Relaxed surfaces of NiCuSb2ZnLi (I212121)

Miller indices refer to the conventional cell with roughly a = 5.9 Å, b = 5.9 Å, c = 11.8 Å. A slab's termination, or an adsorbate's site, needn't be the most stable one. Unless it was free, the lattice is the bulk crystal's, which may come from another functional.

A (101) slab with H added as an adsorbate (8 Cu, 1 H, 8 Li, 8 Ni, 16 Sb and 8 Zn atoms), relaxed in RPBE with the first 32 atoms held:
49
Lattice="6.0912 0 0 0 13.5459 0 0 0 25.1664" pbc="T T F"
Sb 3.321 0.984 5.746
Li 0.201 0.57 5.867
Cu 1.678 2.708 6.715
Sb 6.066 11.405 6.959
Sb 3.22 4.786 7.178
Zn 2.363 12.507 7.158
Zn 0.261 4.628 7.548
Ni 4.564 13.457 7.836
Ni 1.714 6.56 8.14
Li 5.999 8.827 8.416
Cu 4.037 10.964 8.414
Sb 5.974 2.006 8.564
Sb 2.838 8.719 8.617
Li 3.116 2.016 8.653
Ni 1.558 10.932 9.117
Ni 4.565 4.119 9.292
Zn 6.075 12.79 9.722
Sb 0.016 6.105 9.962
Sb 3.045 12.924 10.012
Zn 3.13 6.004 10.069
Cu 1.496 1.4 10.63
Cu 4.559 8.182 10.592
Sb 0.121 10.233 11.235
Li 3.034 10.207 11.272
Sb 3.166 3.396 11.432
Li 6.079 3.422 11.394
Cu 4.541 12.229 12.037
Cu 1.513 5.447 12.074
Zn 0.085 7.625 12.597
Sb 0 0.705 12.654
Sb 3.062 7.524 12.705
Zn 3.029 0.839 12.945
Ni 1.554 9.51 13.305
Ni 4.605 2.725 13.555
Sb 5.865 4.952 14.046
Li 0.081 11.601 13.978
Sb 2.93 11.577 14.096
Cu 1.03 2.709 14.195
Li 2.938 4.91 14.449
Ni 4.662 7.069 14.66
Ni 1.517 0.157 14.808
Zn 3.062 8.826 15.344
Sb 0.259 8.845 15.422
Zn 5.433 1.148 15.492
Sb 3.015 2.191 15.707
H 3.509 7.082 15.749
Cu 4.697 10.8 15.874
Li 3.256 12.983 16.739
Sb 0.245 12.58 16.841

A (101) slab with H added as an adsorbate (8 Cu, 1 H, 8 Li, 8 Ni, 16 Sb and 8 Zn atoms), relaxed in RPBE with the first 32 atoms held:
49
Lattice="6.0912 0 0 0 13.5459 0 0 0 25.1664" pbc="T T F"
Sb 3.321 0.984 5.746
Li 0.201 0.57 5.867
Cu 1.678 2.708 6.715
Sb 6.066 11.405 6.959
Sb 3.22 4.786 7.178
Zn 2.363 12.507 7.158
Zn 0.261 4.628 7.548
Ni 4.564 13.457 7.836
Ni 1.714 6.56 8.14
Li 5.999 8.827 8.416
Cu 4.037 10.964 8.414
Sb 5.974 2.006 8.564
Sb 2.838 8.719 8.617
Li 3.116 2.016 8.653
Ni 1.558 10.932 9.117
Ni 4.565 4.119 9.292
Zn 6.075 12.79 9.722
Sb 0.016 6.105 9.962
Sb 3.045 12.924 10.012
Zn 3.13 6.004 10.069
Cu 1.496 1.4 10.63
Cu 4.559 8.182 10.592
Sb 0.121 10.233 11.235
Li 3.034 10.207 11.272
Sb 3.166 3.396 11.432
Li 6.079 3.422 11.394
Cu 4.541 12.229 12.037
Cu 1.513 5.447 12.074
Zn 0.085 7.625 12.597
Sb 0 0.705 12.654
Sb 3.062 7.524 12.705
Zn 3.029 0.839 12.945
Ni 1.549 9.529 13.333
Ni 4.586 2.691 13.555
Sb 5.868 4.909 14.04
Sb 2.905 11.609 14.024
Li 6.054 11.529 14.089
Cu 0.927 2.649 14.335
Li 2.931 4.784 14.272
Ni 4.713 7.069 14.519
Ni 1.48 0.119 14.813
Zn 3.059 8.854 15.343
Sb 0.209 8.781 15.394
Zn 5.34 1.027 15.472
Sb 2.989 2.164 15.708
Cu 4.587 10.701 16.147
H 3.348 9.812 16.769
Sb 0.186 12.52 16.847
Li 3.169 12.917 16.771

A (101) slab with H added as an adsorbate (8 Cu, 1 H, 8 Li, 8 Ni, 16 Sb and 8 Zn atoms), relaxed in RPBE with the first 32 atoms held:
49
Lattice="6.0912 0 0 0 13.5459 0 0 0 25.1664" pbc="T T F"
Sb 3.321 0.984 5.746
Li 0.201 0.57 5.867
Cu 1.678 2.708 6.715
Sb 6.066 11.405 6.959
Sb 3.22 4.786 7.178
Zn 2.363 12.507 7.158
Zn 0.261 4.628 7.548
Ni 4.564 13.457 7.836
Ni 1.714 6.56 8.14
Li 5.999 8.827 8.416
Cu 4.037 10.964 8.414
Sb 5.974 2.006 8.564
Sb 2.838 8.719 8.617
Li 3.116 2.016 8.653
Ni 1.558 10.932 9.117
Ni 4.565 4.119 9.292
Zn 6.075 12.79 9.722
Sb 0.016 6.105 9.962
Sb 3.045 12.924 10.012
Zn 3.13 6.004 10.069
Cu 1.496 1.4 10.63
Cu 4.559 8.182 10.592
Sb 0.121 10.233 11.235
Li 3.034 10.207 11.272
Sb 3.166 3.396 11.432
Li 6.079 3.422 11.394
Cu 4.541 12.229 12.037
Cu 1.513 5.447 12.074
Zn 0.085 7.625 12.597
Sb 0 0.705 12.654
Sb 3.062 7.524 12.705
Zn 3.029 0.839 12.945
Ni 1.505 9.502 13.397
Ni 4.585 2.686 13.547
Sb 5.84 4.878 13.953
Li 0.044 11.631 14.01
Sb 2.907 11.634 14.099
Cu 0.951 2.672 14.31
Li 2.93 4.807 14.26
Ni 4.825 7.07 14.581
Ni 1.495 0.184 14.827
Zn 3.378 9.036 15.062
Zn 5.37 1.102 15.5
Sb 0.211 8.93 15.585
Sb 3.002 2.225 15.711
H 5.684 6.911 15.843
Cu 4.688 10.976 15.979
Li 3.21 13.081 16.819
Sb 0.252 12.683 16.95

A (101) slab (8 Cu, 8 Li, 8 Ni, 16 Sb and 8 Zn atoms), relaxed in RPBE with the first 32 atoms held:
48
Lattice="6.0912 0 0 0 13.5459 0 0 0 25.1664" pbc="T T F"
Sb 3.321 0.984 5.746
Li 0.201 0.57 5.867
Cu 1.678 2.708 6.715
Sb 6.066 11.405 6.959
Sb 3.22 4.786 7.178
Zn 2.363 12.507 7.158
Zn 0.261 4.628 7.548
Ni 4.564 13.457 7.836
Ni 1.714 6.56 8.14
Li 5.999 8.827 8.416
Cu 4.037 10.964 8.414
Sb 5.974 2.006 8.564
Sb 2.838 8.719 8.617
Li 3.116 2.016 8.653
Ni 1.558 10.932 9.117
Ni 4.565 4.119 9.292
Zn 6.075 12.79 9.722
Sb 0.016 6.105 9.962
Sb 3.045 12.924 10.012
Zn 3.13 6.004 10.069
Cu 1.496 1.4 10.63
Cu 4.559 8.182 10.592
Sb 0.121 10.233 11.235
Li 3.034 10.207 11.272
Sb 3.166 3.396 11.432
Li 6.079 3.422 11.394
Cu 4.541 12.229 12.037
Cu 1.513 5.447 12.074
Zn 0.085 7.625 12.597
Sb 0 0.705 12.654
Sb 3.062 7.524 12.705
Zn 3.029 0.839 12.945
Ni 1.52 9.512 13.372
Ni 4.605 2.697 13.551
Sb 5.882 4.907 14.046
Li 0.071 11.613 14.007
Sb 2.927 11.631 14.099
Cu 1.001 2.668 14.243
Li 2.956 4.804 14.254
Ni 4.76 7.064 14.529
Ni 1.511 0.177 14.828
Zn 3.321 9.012 15.101
Zn 5.41 1.135 15.509
Sb 0.169 8.847 15.486
Sb 3.019 2.221 15.713
Cu 4.726 10.932 15.948
Li 3.239 13.056 16.794
Sb 0.272 12.653 16.922
